Relaxed point defects in CdSb4Te7 (P-3m1)

Each is one defect in a periodic cell, named by the atoms that it adds and removes. Nearby atoms may have rearranged, and its site needn't be the most stable one. Unless it was free, the lattice is the bulk crystal's, which may come from another functional.

One Te vacancy (Cd7Sb28Te48, charge +2), relaxed in r2SCAN+rVV10:
83
Lattice="8.612 7.4582 0 10.765 -3.7291 0 -4.306 0 -23.8659" pbc="T T T"
Cd 8.613 -0.005 -23.856
Cd 6.469 3.734 -23.855
Cd -0.002 0.004 -23.85
Cd 4.313 -0.001 -23.842
Cd 2.155 3.721 -23.843
Cd 10.766 3.721 -23.843
Cd 15.069 3.728 -23.845
Te 4.309 -2.464 -22.129
Te -2.144 1.271 -22.138
Te 2.169 1.267 -22.133
Te 6.482 1.274 -22.134
Te 10.77 1.253 -22.123
Te 4.326 4.996 -22.133
Te 8.63 5.003 -22.135
Sb 6.473 -1.239 -20.168
Sb 0.015 2.48 -20.152
Sb 4.318 2.48 -20.162
Sb 8.629 2.492 -20.158
Sb 12.933 2.481 -20.17
Sb 6.471 6.22 -20.15
Sb 2.163 -1.253 -20.143
Te 0.012 -0.012 -18.467
Te 4.322 0.005 -18.493
Te 8.618 0.004 -18.503
Te 2.161 3.722 -18.501
Te 6.468 3.746 -18.496
Te 10.784 3.723 -18.49
Te 15.066 3.727 -18.496
Te 8.61 -2.42 -15.666
Te 10.761 1.244 -15.65
Te 6.443 1.267 -15.657
Te 8.61 5.003 -15.691
Te 4.323 -2.454 -15.637
Te 2.167 1.27 -15.624
Te 4.283 4.976 -15.631
Sb 8.577 2.445 -14.076
Sb 6.413 6.276 -14.067
Sb 2.209 -1.234 -14.042
Sb 6.461 -1.247 -13.919
Sb 10.738 -1.182 -13.926
Sb 4.252 2.443 -13.889
Sb 12.967 2.456 -13.909
Te 4.283 0.001 -11.998
Te 8.639 0.03 -11.994
Te 12.91 0.003 -11.958
Te 15.073 3.698 -12.021
Te -0.078 0.015 -11.862
Te 6.472 3.699 -11.873
Te 10.814 3.784 -11.839
Sb 8.781 -2.546 -10.066
Sb 6.465 1.412 -10.098
Sb 2.233 1.252 -9.965
Sb 12.774 4.851 -10.034
Sb 4.279 5.026 -9.952
Sb 10.742 1.194 -9.94
Sb 8.606 4.973 -9.854
Te 10.785 -1.303 -8.29
Te 4.326 2.521 -8.304
Te 8.588 2.454 -8.274
Te 12.864 2.468 -8.267
Te 6.457 6.239 -8.262
Te 10.783 6.18 -8.266
Te 4.344 -0.009 -5.359
Te 8.572 -0.025 -5.352
Te 12.906 0.001 -5.351
Te 15.064 3.769 -5.36
Te 0.004 -0.001 -5.331
Te 6.459 3.73 -5.333
Te 10.753 3.731 -5.325
Sb 8.598 -2.486 -3.664
Sb 2.16 1.237 -3.685
Sb 6.457 1.24 -3.664
Sb 10.743 1.238 -3.68
Sb 15.059 1.257 -3.694
Sb 8.602 4.976 -3.664
Sb 12.916 4.979 -3.666
Te 6.454 -1.269 -1.675
Te 10.756 -1.273 -1.677
Te 17.206 2.45 -1.667
Te 4.294 2.473 -1.675
Te 8.612 2.462 -1.668
Te 12.906 2.46 -1.683
Te 10.756 6.2 -1.678

One Te vacancy (Cd7Sb28Te48, charge -2), relaxed in r2SCAN+rVV10:
83
Lattice="8.612 7.4582 0 10.765 -3.7291 0 -4.306 0 -23.8659" pbc="T T T"
Cd 10.771 3.727 -23.863
Te 4.325 -2.486 -22.174
Te -2.139 1.244 -22.171
Te 2.169 1.243 -22.165
Te 6.48 1.239 -22.171
Te 10.782 1.235 -22.168
Te 8.63 4.949 -22.169
Te 4.335 4.963 -22.173
Sb 2.181 -1.276 -20.154
Sb 6.493 -1.255 -20.153
Sb 4.309 2.471 -20.163
Sb 8.649 2.46 -20.165
Sb 12.919 2.471 -20.175
Sb 6.469 6.191 -20.162
Sb 0 2.441 -20.146
Te 0.027 -0.058 -18.475
Te 4.311 -0.033 -18.491
Te 8.633 -0.041 -18.463
Te 2.15 3.695 -18.499
Te 6.492 3.695 -18.508
Te 10.789 3.682 -18.48
Te 15.085 3.688 -18.51
Te 4.321 4.902 -15.68
Te 4.347 -2.471 -15.625
Te 8.599 -2.49 -15.645
Te 2.136 1.261 -15.551
Te 6.46 1.28 -15.555
Te 10.799 1.317 -15.517
Te 8.616 4.954 -15.532
Sb 6.435 -1.222 -14.079
Sb 10.818 -1.134 -13.913
Sb 5.904 6.42 -13.873
Sb 1.982 -1.274 -13.826
Sb 8.731 2.52 -13.848
Sb 13.472 2.671 -13.849
Sb 4.297 2.369 -13.749
Te -0.059 -0.016 -11.955
Te 4.344 -0.041 -11.951
Te 12.919 0.044 -11.989
Te 8.616 -0.041 -11.884
Te 6.426 3.78 -11.928
Te 10.823 3.754 -11.919
Sb 6.478 1.368 -10.129
Sb 8.786 5.009 -10.051
Sb 8.066 -2.663 -10.016
Sb 10.713 1.144 -9.965
Sb 2.039 1.212 -10.026
Sb 13.48 4.771 -10.004
Sb 4.336 4.959 -9.792
Te 10.741 -1.303 -8.355
Te 2.147 -1.219 -8.342
Te 4.311 2.452 -8.322
Te 8.637 2.476 -8.321
Te 6.446 -1.165 -8.193
Te 12.925 2.496 -8.232
Te 6.419 6.209 -8.246
Te -0.026 0.048 -5.387
Te 4.272 0.041 -5.374
Te 8.612 0.031 -5.374
Te 12.899 0.047 -5.418
Te 6.45 3.759 -5.382
Te 10.739 3.784 -5.396
Te 15.05 3.772 -5.368
Sb 8.607 -2.473 -3.697
Sb 2.118 1.27 -3.713
Sb 6.456 1.253 -3.712
Sb 10.764 1.284 -3.73
Sb 15.033 1.255 -3.723
Sb 8.582 5.001 -3.719
Sb 12.907 4.997 -3.715
Te 6.427 -1.238 -1.699
Te 10.745 -1.235 -1.71
Te 4.285 2.489 -1.707
Te 8.598 2.486 -1.711
Te 12.9 2.484 -1.709
Te 17.205 2.484 -1.7
Te 10.744 6.239 -1.708
Cd 10.756 -3.728 -0.013
Cd 4.305 -0.006 0.002
Cd 8.612 0.005 -0.003
Cd 12.918 -0.002 -0.005
Cd 6.458 3.72 -0.007
Cd 10.765 3.736 -0.014

One Te vacancy (Cd7Sb28Te48, charge -1, atomic moments summing to 0.5 μB), relaxed in r2SCAN+rVV10:
83
Lattice="8.612 7.4582 0 10.765 -3.7291 0 -4.306 0 -23.8659" pbc="T T T"
Cd 4.306 0 -23.862
Cd 10.768 3.72 -23.863
Te 4.317 -2.486 -22.178
Te -2.136 1.249 -22.165
Te 2.167 1.245 -22.156
Te 6.481 1.247 -22.165
Te 10.775 1.238 -22.164
Te 4.338 4.966 -22.174
Te 8.63 4.955 -22.167
Sb 2.18 -1.272 -20.157
Sb 6.493 -1.255 -20.168
Sb 4.309 2.475 -20.16
Sb 8.643 2.461 -20.166
Sb 12.917 2.473 -20.185
Sb 6.465 6.193 -20.169
Sb 0 2.446 -20.15
Te 0.02 -0.047 -18.485
Te 4.312 -0.033 -18.495
Te 8.619 -0.047 -18.476
Te 2.158 3.706 -18.502
Te 6.487 3.704 -18.503
Te 10.798 3.685 -18.493
Te 15.085 3.696 -18.522
Te 4.33 4.917 -15.675
Te 4.352 -2.476 -15.632
Te 8.581 -2.496 -15.634
Te 2.136 1.262 -15.553
Te 6.442 1.285 -15.568
Te 10.788 1.297 -15.525
Te 8.62 4.963 -15.546
Sb 6.443 -1.229 -14.088
Sb 1.997 -1.273 -13.867
Sb 10.808 -1.125 -13.908
Sb 8.703 2.529 -13.904
Sb 4.29 2.385 -13.772
Sb 13.47 2.691 -13.849
Sb 5.845 6.453 -13.821
Te -0.038 -0.024 -11.951
Te 4.329 -0.026 -11.951
Te 12.913 0.035 -11.98
Te 8.605 -0.02 -11.883
Te 10.808 3.731 -11.924
Te 6.432 3.779 -11.914
Sb 2.094 1.222 -10.153
Sb 6.457 1.374 -10.102
Sb 8.75 4.975 -10.072
Sb 10.69 1.187 -10.014
Sb 8.342 -2.551 -9.943
Sb 13.215 4.846 -9.909
Sb 4.356 5.03 -9.773
Te 10.652 -1.378 -8.408
Te 2.275 -1.285 -8.41
Te 4.287 2.517 -8.332
Te 8.625 2.472 -8.331
Te 6.45 -1.187 -8.199
Te 12.897 2.466 -8.191
Te 6.492 6.208 -8.2
Te 0.007 0.012 -5.374
Te 4.286 0.035 -5.372
Te 8.607 0.018 -5.369
Te 12.88 0.022 -5.4
Te 6.457 3.747 -5.365
Te 10.742 3.759 -5.373
Te 15.054 3.753 -5.372
Sb 8.599 -2.473 -3.703
Sb 2.132 1.263 -3.702
Sb 6.453 1.255 -3.7
Sb 10.756 1.266 -3.71
Sb 15.051 1.259 -3.715
Sb 8.597 4.987 -3.7
Sb 12.908 4.99 -3.71
Te 6.442 -1.259 -1.706
Te 10.743 -1.253 -1.71
Te 4.295 2.478 -1.696
Te 8.596 2.469 -1.698
Te 12.904 2.472 -1.708
Te 17.2 2.47 -1.705
Te 10.755 6.223 -1.705
Cd 4.31 -0.004 0.002
Cd 12.912 -0.003 -0.007
Cd 6.461 3.724 0.002
Cd 10.769 3.73 -0.009
Cd 8.609 7.456 -0.006

One Cd vacancy (Cd6Sb28Te49, charge -2), relaxed in r2SCAN+rVV10:
83
Lattice="8.612 7.4582 0 10.765 -3.7291 0 -4.306 0 -23.8659" pbc="T T T"
Te 2.163 1.271 -22.166
Te 6.47 1.264 -22.189
Te 10.774 1.268 -22.184
Te 8.618 4.997 -22.186
Te 4.346 -2.475 -22.145
Te -2.14 1.256 -22.143
Te 4.3 5.021 -22.149
Sb 2.293 -1.276 -20.261
Sb 4.289 2.612 -20.262
Sb 6.438 -1.231 -20.16
Sb -0.078 2.406 -20.247
Sb 8.624 2.489 -20.171
Sb 12.933 2.45 -20.162
Sb 6.489 6.241 -20.179
Te -0.02 0.018 -18.52
Te 4.309 -0.02 -18.514
Te 8.607 0.007 -18.513
Te 2.188 3.732 -18.504
Te 6.482 3.737 -18.522
Te 10.769 3.721 -18.511
Te 15.075 3.725 -18.507
Te 8.614 -2.461 -15.6
Te 2.155 1.262 -15.602
Te 6.459 1.262 -15.601
Te 10.774 1.264 -15.599
Te 4.31 4.999 -15.592
Te 8.616 4.998 -15.6
Te 12.916 4.986 -15.601
Sb 6.454 -1.252 -13.911
Sb 2.146 -1.245 -13.906
Sb 10.757 -1.246 -13.903
Sb 4.297 2.481 -13.902
Sb 8.605 2.484 -13.909
Sb 12.908 2.491 -13.892
Sb 6.441 6.21 -13.903
Te 0.002 0.001 -11.933
Te 4.309 0.002 -11.935
Te 8.61 -0.003 -11.931
Te 2.154 3.729 -11.934
Te 6.462 3.732 -11.936
Te 10.762 3.727 -11.931
Te 15.069 3.728 -11.934
Sb 8.631 -2.481 -9.964
Sb 2.165 1.24 -9.975
Sb 6.466 1.246 -9.958
Sb 10.776 1.249 -9.964
Sb 4.316 4.975 -9.964
Sb 8.619 4.982 -9.956
Sb 12.927 4.974 -9.96
Te 2.155 -1.256 -8.266
Te 6.456 -1.268 -8.265
Te 10.761 -1.27 -8.273
Te 4.297 2.466 -8.267
Te 8.613 2.467 -8.265
Te 12.917 2.467 -8.264
Te 6.458 6.19 -8.267
Te -0.004 0.004 -5.361
Te 4.296 0.008 -5.359
Te 12.88 -0.004 -5.368
Te 6.458 3.718 -5.358
Te 10.761 3.749 -5.356
Te 8.59 -0.009 -5.349
Te 15.091 3.712 -5.348
Sb 8.585 -2.51 -3.693
Sb 6.444 1.239 -3.702
Sb 2.135 1.282 -3.705
Sb 8.631 4.959 -3.709
Sb 10.782 1.116 -3.609
Sb 15.146 1.323 -3.624
Sb 12.778 5.006 -3.611
Te 6.451 -1.27 -1.683
Te 10.771 -1.291 -1.722
Te 4.295 2.462 -1.687
Te 8.599 2.463 -1.684
Te 12.908 2.458 -1.706
Te 17.213 2.474 -1.73
Te 10.727 6.201 -1.728
Cd 4.268 0.007 -0.007
Cd 8.623 -0.038 -0.002
Cd 12.893 -0.031 -0.004
Cd 15.111 3.722 0.001
Cd 6.485 3.764 -0.002
Cd 10.749 3.765 -0.002

One Sb vacancy (Cd7Sb27Te49, charge -3), relaxed in r2SCAN+rVV10:
83
Lattice="8.612 7.4582 0 10.765 -3.7291 0 -4.306 0 -23.8659" pbc="T T T"
Cd 6.471 -3.706 -23.776
Cd 4.323 -0.002 -23.772
Cd 8.614 0.003 -23.782
Cd 2.146 3.736 -23.818
Cd -0.085 0.025 -23.726
Cd 6.487 3.674 -23.743
Cd 10.812 3.802 -23.719
Te 4.326 -2.461 -22.164
Te 10.75 1.243 -22.19
Te 2.199 1.27 -22.175
Te 6.487 1.254 -22.169
Te 4.288 5.019 -22.188
Te 8.599 4.989 -22.198
Te -2.155 1.275 -22.138
Sb 2.213 -1.193 -20.119
Sb 4.297 2.376 -20.113
Sb 8.614 2.4 -20.118
Sb -0.078 2.559 -20.115
Sb 13.038 2.562 -20.109
Sb 6.393 6.253 -20.117
Te 4.307 -0.026 -18.553
Te -0.05 0.02 -18.51
Te 8.594 -0.007 -18.541
Te 2.182 3.729 -18.517
Te 6.485 3.681 -18.495
Te 10.799 3.764 -18.506
Te 15.089 3.762 -18.529
Te 4.313 -2.471 -15.633
Te 8.604 -2.473 -15.627
Te 6.462 1.242 -15.635
Te 2.148 1.257 -15.636
Te 10.782 1.26 -15.642
Te 4.307 4.976 -15.639
Te 8.618 4.987 -15.623
Sb 6.448 -1.257 -13.93
Sb 10.773 -1.264 -13.946
Sb 2.148 -1.25 -13.937
Sb 4.299 2.49 -13.949
Sb 8.609 2.467 -13.941
Sb 12.896 2.464 -13.949
Sb 6.438 6.202 -13.937
Te -0.005 -0.007 -11.961
Te 4.307 -0.009 -11.955
Te 2.155 3.715 -11.954
Te 6.459 3.716 -11.965
Te 10.771 3.721 -11.959
Te 15.072 3.723 -11.954
Te 8.613 -0.003 -11.946
Sb 8.609 -2.49 -9.997
Sb 2.162 1.238 -9.997
Sb 6.474 1.235 -10.001
Sb 10.774 1.236 -9.99
Sb 4.315 4.969 -9.985
Sb 8.626 4.969 -9.991
Sb 12.93 4.972 -9.996
Te 6.456 -1.269 -8.285
Te 10.764 -1.275 -8.296
Te 4.298 2.463 -8.296
Te 8.612 2.458 -8.298
Te 12.921 2.463 -8.289
Te 6.46 6.192 -8.294
Te 10.759 6.18 -8.29
Te -0.012 0.005 -5.357
Te 4.28 0.01 -5.371
Te 8.613 0.002 -5.363
Te 12.902 -0.003 -5.366
Te 6.456 3.731 -5.388
Te 10.761 3.72 -5.364
Te 15.079 3.746 -5.363
Sb 8.585 -2.462 -3.669
Sb 2.138 1.226 -3.68
Sb 15.071 1.247 -3.676
Sb 6.449 1.255 -3.679
Sb 10.779 1.253 -3.681
Sb 8.584 4.967 -3.672
Sb 12.911 4.975 -3.669
Te 10.757 -1.265 -1.691
Te 6.417 -1.229 -1.727
Te 4.308 2.458 -1.73
Te 8.59 2.462 -1.726
Te 12.952 2.476 -1.746
Te 17.198 2.455 -1.734
Te 10.734 6.155 -1.724

One Sb vacancy (Cd7Sb27Te49, charge -2, atomic moments summing to 0.7 μB), relaxed in r2SCAN+rVV10:
83
Lattice="8.612 7.4582 0 10.765 -3.7291 0 -4.306 0 -23.8659" pbc="T T T"
Cd 6.473 -3.703 -23.775
Cd 4.326 0.002 -23.772
Cd 8.616 0.009 -23.786
Cd 2.148 3.736 -23.826
Cd -0.093 0.036 -23.73
Cd 6.482 3.671 -23.746
Cd 10.821 3.809 -23.721
Te 4.328 -2.451 -22.154
Te 2.204 1.278 -22.166
Te 6.498 1.264 -22.155
Te 10.753 1.258 -22.193
Te 4.288 5.031 -22.188
Te 8.601 4.999 -22.206
Te -2.148 1.288 -22.122
Sb 2.218 -1.181 -20.128
Sb 4.3 2.397 -20.116
Sb 8.615 2.42 -20.127
Sb -0.074 2.578 -20.121
Sb 13.046 2.583 -20.106
Sb 6.4 6.273 -20.135
Te 4.314 -0.008 -18.57
Te -0.05 0.04 -18.517
Te 8.597 0.017 -18.55
Te 2.187 3.748 -18.515
Te 6.494 3.703 -18.494
Te 10.81 3.781 -18.503
Te 15.107 3.791 -18.547
Te 8.603 -2.477 -15.626
Te 2.14 1.25 -15.633
Te 6.459 1.232 -15.637
Te 10.78 1.246 -15.64
Te 4.31 4.968 -15.642
Te 8.615 4.985 -15.624
Te 12.928 4.985 -15.633
Sb 4.299 2.479 -13.951
Sb 12.895 2.457 -13.954
Sb 2.147 -1.257 -13.937
Sb 6.449 -1.264 -13.93
Sb 10.772 -1.274 -13.94
Sb 8.608 2.459 -13.943
Sb 6.434 6.195 -13.936
Te -0.002 -0.011 -11.962
Te 4.306 -0.011 -11.958
Te 2.158 3.714 -11.957
Te 6.458 3.71 -11.969
Te 10.77 3.713 -11.967
Te 15.072 3.719 -11.955
Te 8.612 -0.005 -11.947
Sb 8.611 -2.491 -10
Sb 2.166 1.242 -9.999
Sb 6.477 1.237 -9.999
Sb 10.778 1.238 -9.993
Sb 4.32 4.97 -9.988
Sb 8.626 4.968 -9.993
Sb 12.928 4.974 -10
Te 6.455 -1.273 -8.288
Te 10.764 -1.276 -8.298
Te 4.301 2.466 -8.297
Te 8.614 2.455 -8.296
Te 12.927 2.463 -8.293
Te 6.465 6.189 -8.294
Te 10.76 6.177 -8.29
Te 4.268 0.003 -5.37
Te 8.601 -0.014 -5.365
Te 12.889 -0.017 -5.367
Te 6.452 3.716 -5.389
Te 10.757 3.697 -5.357
Te 15.081 3.736 -5.358
Te -0.027 -0.009 -5.349
Sb 8.577 -2.466 -3.657
Sb 2.134 1.216 -3.675
Sb 6.444 1.248 -3.68
Sb 10.778 1.244 -3.675
Sb 15.068 1.237 -3.677
Sb 8.581 4.957 -3.668
Sb 12.908 4.968 -3.661
Te 10.752 -1.277 -1.668
Te 6.409 -1.239 -1.716
Te 4.299 2.45 -1.722
Te 8.583 2.447 -1.718
Te 17.19 2.446 -1.729
Te 12.943 2.467 -1.746
Te 10.727 6.141 -1.715

One interstitial Te atom (Cd7Sb28Te50, charge -2), relaxed in r2SCAN+rVV10:
85
Lattice="8.612 7.4582 0 10.765 -3.7291 0 -4.306 0 -23.8659" pbc="T T T"
Te 4.351 -2.531 -22.457
Te 6.507 1.238 -22.397
Te 8.641 5.011 -22.391
Te 10.812 1.226 -22.273
Te -2.085 1.253 -22.289
Te 2.165 1.272 -22.281
Te 4.351 4.974 -22.334
Sb 0.069 2.466 -20.454
Sb 2.162 -1.399 -20.37
Sb 6.39 -1.208 -20.409
Sb 4.366 2.488 -20.356
Sb 8.566 2.513 -20.353
Sb 13.028 2.478 -20.346
Sb 6.506 6.17 -20.332
Te 8.436 0.084 -18.787
Te 0.124 -0.144 -18.736
Te 4.3 -0.031 -18.701
Te 10.794 3.645 -18.681
Te 2.282 3.711 -18.717
Te 15.133 3.759 -18.693
Te 6.478 3.724 -18.635
Te 10.631 -1.177 -16.96
Te 8.293 -2.62 -15.3
Te 2.436 1.095 -15.345
Te 6.536 1.261 -15.337
Te 10.741 1.654 -15.31
Te 4.239 4.904 -15.348
Te 12.942 4.958 -15.334
Te 8.535 5.09 -15.344
Sb 10.737 -1.247 -14.124
Sb 2.147 -1.275 -13.646
Sb 6.378 -1.27 -13.574
Sb 4.372 2.418 -13.631
Sb 12.922 2.537 -13.612
Sb 8.569 2.593 -13.62
Sb 6.326 6.167 -13.626
Te -0.039 0.033 -11.79
Te 8.636 0.022 -11.773
Te 12.906 -0.033 -11.76
Te 4.249 -0.022 -11.651
Te 10.783 3.738 -11.657
Te 6.431 3.734 -11.628
Te 15.053 3.755 -11.634
Sb 8.625 -2.473 -9.803
Sb 2.134 1.241 -9.805
Sb 6.531 1.218 -9.81
Sb 10.755 1.246 -9.807
Sb 4.231 4.905 -9.793
Sb 8.571 5.049 -9.83
Sb 12.894 4.97 -9.707
Te 6.477 -1.255 -8.075
Te 10.738 -1.238 -8.108
Te 4.288 2.414 -8.114
Te 12.887 2.43 -8.065
Te 8.614 2.487 -8.127
Te 6.431 6.224 -8.125
Te 10.722 6.217 -8.083
Te -0.003 0.019 -5.453
Te 4.314 0.007 -5.454
Te 12.903 0 -5.46
Te 10.77 3.731 -5.458
Te 6.452 3.756 -5.476
Te 15.052 3.754 -5.457
Te 8.618 0.021 -5.445
Sb 8.618 -2.465 -3.783
Sb 10.781 1.236 -3.795
Sb 2.149 1.253 -3.808
Sb 6.465 1.256 -3.799
Sb 15.082 1.26 -3.808
Sb 8.605 4.977 -3.805
Sb 12.918 4.977 -3.804
Te 10.772 -1.278 -1.852
Te 17.203 2.439 -1.86
Te 6.451 -1.228 -1.845
Te 4.298 2.468 -1.817
Te 8.592 2.464 -1.819
Te 12.941 2.454 -1.822
Te 10.746 6.19 -1.821
Cd 0.027 -0.019 -0.163
Cd 8.635 -0.025 -0.169
Cd 10.785 3.721 -0.172
Cd 15.087 3.73 -0.164
Cd 4.309 0.01 -0.15
Cd 12.948 -0.015 -0.13
Cd 6.473 3.727 -0.124

One interstitial Te atom (Cd7Sb28Te50, charge -1, atomic moments summing to 0.6 μB), loosely relaxed in r2SCAN+rVV10:
85
Lattice="8.612 7.4582 0 10.765 -3.7291 0 -4.306 0 -23.8659" pbc="T T T"
Te 4.307 -2.447 -22.392
Te 6.509 1.292 -22.358
Te 8.642 5.081 -22.361
Te -2.093 1.318 -22.27
Te 2.163 1.331 -22.256
Te 10.814 1.288 -22.266
Te 4.358 5.043 -22.296
Sb 6.413 -1.179 -20.376
Sb 0.053 2.534 -20.45
Sb 8.57 2.582 -20.359
Sb 2.189 -1.316 -20.304
Sb 4.375 2.522 -20.34
Sb 13.016 2.536 -20.331
Sb 6.481 6.241 -20.306
Te 8.439 0.168 -18.797
Te 0.085 -0.008 -18.672
Te 4.322 0.019 -18.661
Te 10.797 3.719 -18.654
Te 2.294 3.791 -18.735
Te 15.121 3.8 -18.661
Te 6.479 3.788 -18.637
Te 10.682 -1.124 -16.887
Te 6.516 1.23 -15.38
Te 10.731 1.598 -15.428
Te 4.257 4.859 -15.381
Te 12.944 4.905 -15.371
Te 8.543 5.06 -15.382
Te 8.298 -2.683 -15.305
Te 2.45 1.021 -15.34
Sb 10.742 -1.379 -14.046
Sb 2.16 -1.348 -13.672
Sb 8.552 2.526 -13.69
Sb 12.935 2.461 -13.676
Sb 6.341 6.108 -13.653
Sb 6.374 -1.307 -13.607
Sb 4.371 2.383 -13.643
Te -0.033 -0.033 -11.82
Te 8.631 -0.017 -11.812
Te 2.147 3.661 -11.789
Te 4.252 -0.056 -11.678
Te 6.463 3.681 -11.666
Te 10.779 3.679 -11.697
Te 15.032 3.697 -11.695
Sb 8.622 -2.507 -9.832
Sb 2.133 1.21 -9.816
Sb 6.525 1.179 -9.833
Sb 10.751 1.222 -9.848
Sb 4.237 4.881 -9.817
Sb 12.885 4.936 -9.757
Sb 8.59 4.991 -9.839
Te 6.441 6.187 -8.152
Te 6.464 -1.3 -8.118
Te 10.73 -1.277 -8.141
Te 4.293 2.384 -8.141
Te 8.618 2.444 -8.143
Te 12.894 2.394 -8.111
Te 10.736 6.18 -8.108
Te 6.451 3.745 -5.463
Te -0.005 0.012 -5.449
Te 4.311 0.005 -5.441
Te 8.613 0.016 -5.438
Te 12.9 -0.008 -5.439
Te 10.768 3.726 -5.435
Te 15.058 3.741 -5.443
Sb 8.613 -2.456 -3.773
Sb 2.146 1.249 -3.787
Sb 10.776 1.247 -3.778
Sb 6.462 1.265 -3.785
Sb 15.071 1.261 -3.794
Sb 8.601 4.996 -3.797
Sb 12.92 4.987 -3.787
Te 10.768 -1.277 -1.808
Te 6.454 -1.237 -1.825
Te 4.294 2.464 -1.799
Te 8.594 2.473 -1.789
Te 12.933 2.459 -1.809
Te 17.205 2.453 -1.817
Te 10.747 6.193 -1.803
Cd 8.627 0.011 -0.151
Cd 0.01 0.012 -0.14
Cd 4.31 0.037 -0.136
Cd 12.949 0.019 -0.122
Cd 6.465 3.751 -0.117
Cd 10.795 3.752 -0.139
Cd 15.073 3.758 -0.141

One interstitial Cd atom (Cd8Sb28Te49, charge +2), relaxed in r2SCAN+rVV10:
85
Lattice="8.612 7.4582 0 10.765 -3.7291 0 -4.306 0 -23.8659" pbc="T T T"
Te -2.129 1.27 -22.274
Te 2.186 1.255 -22.276
Te 6.46 1.258 -22.269
Te 10.787 1.263 -22.273
Te 4.32 5.008 -22.268
Te 8.636 4.992 -22.259
Te 4.322 -2.477 -22.249
Sb 0.017 2.462 -20.468
Sb 2.226 -1.252 -20.285
Sb 6.435 -1.306 -20.29
Sb 4.387 2.426 -20.285
Sb 12.893 2.508 -20.272
Sb 8.648 2.572 -20.299
Sb 6.384 6.201 -20.282
Te 8.609 0.007 -18.667
Te 0.014 -0.023 -18.645
Te 4.335 -0.017 -18.583
Te 2.208 3.733 -18.633
Te 6.477 3.731 -18.598
Te 10.769 3.739 -18.577
Te 15.066 3.718 -18.577
Cd -0.009 2.52 -17.018
Te 6.443 1.274 -15.485
Te 4.329 5.003 -15.487
Te 8.603 4.971 -15.486
Te 12.916 4.992 -15.467
Te 8.58 -2.475 -15.407
Te 2.168 1.245 -15.413
Te 10.777 1.305 -15.408
Sb 4.325 2.542 -13.762
Sb 8.542 2.487 -13.757
Sb 6.475 6.162 -13.751
Sb 2.116 -1.326 -13.743
Sb 6.39 -1.187 -13.747
Sb 12.992 2.508 -13.739
Sb 10.752 -1.246 -13.555
Te -0.002 -0.014 -11.793
Te 4.291 0.01 -11.807
Te 8.595 0.002 -11.791
Te 12.928 0.006 -11.79
Te 6.456 3.73 -11.822
Te 10.762 3.712 -11.811
Te 15.084 3.739 -11.801
Sb 12.926 4.983 -9.883
Sb 8.626 -2.479 -9.828
Sb 2.164 1.247 -9.827
Sb 6.445 1.238 -9.82
Sb 10.774 1.235 -9.821
Sb 4.319 5.009 -9.828
Sb 8.653 4.96 -9.808
Te 6.449 -1.266 -8.176
Te 10.765 -1.273 -8.154
Te 4.302 2.474 -8.17
Te 8.607 2.464 -8.163
Te 12.917 2.472 -8.179
Te 6.461 6.192 -8.167
Te 10.768 6.192 -8.166
Te -0.013 -0.011 -5.413
Te 4.299 -0.002 -5.424
Te 8.599 0.003 -5.417
Te 12.9 -0.007 -5.418
Te 6.448 3.73 -5.407
Te 10.753 3.727 -5.404
Te 15.059 3.729 -5.422
Sb 8.597 -2.494 -3.777
Sb 2.15 1.224 -3.779
Sb 10.746 1.236 -3.771
Sb 15.036 1.241 -3.776
Sb 6.453 1.253 -3.77
Sb 8.595 4.965 -3.759
Sb 12.909 4.972 -3.775
Te 6.459 -1.264 -1.786
Te 10.761 -1.296 -1.782
Te 4.291 2.457 -1.793
Te 8.593 2.464 -1.794
Te 12.89 2.454 -1.79
Te 17.187 2.46 -1.79
Te 10.767 6.175 -1.79
Cd 8.648 -0.015 -0.151
Cd 15.033 3.741 -0.151
Cd 8.595 7.406 -0.166
Cd 4.315 -0.004 -0.14
Cd 12.917 -0.005 -0.136
Cd 6.451 3.719 -0.132
Cd 10.761 3.726 -0.091
